Relaxed surfaces of Nb2Ca4O9 (P-3c1)

Miller indices refer to the conventional cell with roughly a = 5.6 Å, c = 15.1 Å. A slab's termination, or an adsorbate's site, needn't be the most stable one. Unless it was free, the lattice is the bulk crystal's, which may come from another functional.

A (0001) slab (8 Ca, 4 Nb and 18 O atoms), relaxed in r2SCAN:
30
Lattice="5.6258 0 0 -2.8129 4.8721 0 0 0 28.9952" pbc="T T F"
Ca 0 3.248 7.86
O 3.953 0.112 8.446
O 0.934 1.393 8.446
O 3.553 3.367 8.446
Nb 0 0 9.33
Ca 2.813 1.624 9.822
O 1.498 0.036 10.828
O 4.846 1.279 10.828
O 2.095 3.557 10.828
Ca 0 3.248 11.653
Nb 0 0 12.365
O 0.653 1.578 13.208
O -1.773 3.517 13.208
O 1.119 4.649 13.208
Ca 2.813 1.624 14.085
Ca 0 3.248 14.91
O 1.694 0.223 15.787
O 4.586 1.355 15.787
O 2.159 3.294 15.787
Nb 0 0 16.63
Ca 2.813 1.624 17.342
O 0.718 1.315 18.167
O -2.033 3.593 18.167
O 1.315 4.837 18.167
Ca 0 3.248 19.173
Nb 0 0 19.665
O -0.74 1.505 20.55
O 1.879 3.479 20.55
O -1.14 4.76 20.55
Ca 2.813 1.624 21.135

A (10-14) slab (32 Ca, 16 Nb and 72 O atoms), relaxed in r2SCAN with the first 50 atoms held:
120
Lattice="5.6258 0 0 0 24.4171 0 0 0 26.7611" pbc="T T F"
O 3.492 1.014 11.388
O 1.705 5.379 11.367
O 2.134 13.223 11.388
O 3.92 17.587 11.367
Ca 2.813 3.357 11.717
Nb 2.813 11.459 11.668
Ca 2.813 15.565 11.717
Nb 2.813 23.667 11.668
Ca 2.813 7.459 11.761
Ca 2.813 19.668 11.761
Ca 0 1.617 12.109
Ca 0 9.723 12.065
Ca 0 13.826 12.109
Ca 0 21.932 12.065
Nb 0 5.724 12.157
Nb 0 17.932 12.157
O 4.947 3.96 12.438
O 0.679 16.168 12.438
O 4.518 11.804 12.459
O 1.107 24.013 12.459
O 0.739 7.668 12.61
O 4.887 19.877 12.61
O 1.787 10.865 13.167
O 3.839 23.074 13.167
O 4.148 6.647 13.381
O 1.477 18.856 13.381
O 1.787 2.429 13.594
O 3.839 14.637 13.594
O 0.739 5.626 14.151
O 4.887 17.834 14.151
O 4.518 1.49 14.303
O 4.947 9.334 14.323
O 1.107 13.698 14.303
O 0.679 21.543 14.323
Nb 0 7.57 14.604
Nb 0 19.779 14.604
Ca 0 3.571 14.697
Ca 0 11.677 14.652
Ca 0 15.779 14.697
Ca 0 23.885 14.652
Ca 2.813 5.835 15
Ca 2.813 9.937 15.044
Ca 2.813 18.043 15
Ca 2.813 22.146 15.044
Nb 2.813 1.835 15.093
Nb 2.813 14.044 15.093
O 2.134 0.071 15.374
O 1.705 7.916 15.394
O 3.492 12.28 15.374
O 3.92 20.124 15.394
O 1.945 10.395 7.788
O 1.743 3.062 7.86
O 4.189 21.941 7.903
O 0.396 13.717 8.132
O 4.788 16.732 8.161
O 5.066 1.374 8.265
O 1.286 21.573 8.275
O 0.213 5.059 8.481
O 4.542 9.219 8.543
Ca 0.011 11.194 8.6
Ca 0.032 23.58 8.63
Nb 0.124 3.094 8.833
Ca 5.483 20.061 8.792
Ca 5.603 7.221 8.924
Ca 2.918 1.526 9.038
Ca 2.557 5.029 8.953
Nb 0.038 15.331 8.971
Ca 2.666 13.441 9.144
Nb 2.816 9.617 9.189
Nb 2.881 21.873 9.192
Ca 2.942 17.72 9.3
O 2.118 7.839 9.374
O 1.793 15.71 9.541
O 3.388 19.913 9.497
O 2.157 23.772 9.548
O 3.933 3.455 9.672
O 3.68 11.632 9.697
O 4.494 14.729 10.291
O 1.074 2.575 10.385
O 1.315 10.667 10.4
O 4.379 22.775 10.415
O 0.937 18.5 10.569
O 4.605 6.416 10.748
O 2.101 21.728 11.188
O 3.484 9.554 11.258
O 2.142 15.949 15.503
O 3.525 3.775 15.573
O 1.02 19.086 16.014
O 4.689 7.002 16.192
O 1.247 2.728 16.347
O 4.311 14.835 16.361
O 4.552 22.928 16.376
O 1.131 10.774 16.47
O 1.946 13.871 17.064
O 1.693 22.047 17.089
O 3.469 1.73 17.213
O 3.832 9.792 17.221
O 2.238 5.589 17.264
O 3.508 17.664 17.387
Ca 2.684 7.783 17.461
Nb 2.744 3.629 17.569
Ca 2.96 12.061 17.617
Nb 2.81 15.885 17.572
Ca 2.708 23.976 17.723
Nb 5.588 10.172 17.79
Ca 0.023 18.281 17.837
Ca 3.069 20.473 17.808
Nb 5.502 22.409 17.928
Ca 0.143 5.442 17.969
Ca 5.594 1.922 18.131
Ca 5.615 14.309 18.161
O 1.084 16.284 18.218
O 5.413 20.443 18.281
O 4.339 3.93 18.486
O 0.56 24.128 18.497
O 0.837 8.771 18.601
O 5.23 11.786 18.629
O 1.437 3.562 18.858
O 3.883 22.44 18.901
O 3.681 15.107 18.973
